Relaxed surfaces of Ti (P63/mmc)

Miller indices refer to the conventional cell with roughly a = 2.9 Å, c = 4.7 Å. A slab's termination, or an adsorbate's site, needn't be the most stable one. Unless it was free, the lattice is the bulk crystal's, which may come from another functional.

A (10-11) slab (Ti8), relaxed in RPBE:
8
Lattice="2.9667 0 0 1.4833 5.353 0 0 0 21.8375" pbc="T T F"
Ti 2.967 2.226 7.45
Ti 1.483 4.647 7.834
Ti 1.483 1.069 9.578
Ti 2.967 3.524 9.953
Ti 1.483 5.136 11.884
Ti 1.483 2.238 12.26
Ti 2.967 4.013 14.003
Ti 2.967 1.081 14.387

A (10-11) slab with N added as an adsorbate (NTi16), relaxed in RPBE with the first 8 atoms held:
17
Lattice="1.4833 5.353 0 -5.9333 0 0 0 0 21.8375" pbc="T T F"
Ti -2.967 2.226 6.2
Ti 0 2.226 6.2
Ti -4.45 4.647 6.584
Ti -1.483 4.647 6.584
Ti -4.45 1.069 8.328
Ti -1.483 1.069 8.328
Ti -2.967 3.524 8.703
Ti 0 3.524 8.703
Ti -4.449 5.154 10.637
Ti -1.488 5.168 10.618
Ti -4.45 2.234 10.994
Ti -1.482 2.271 10.999
Ti -2.911 3.919 12.815
Ti -0.055 3.939 12.808
Ti -2.947 1.075 13.131
Ti -0.013 1.093 13.149
N -1.479 2.501 13.237
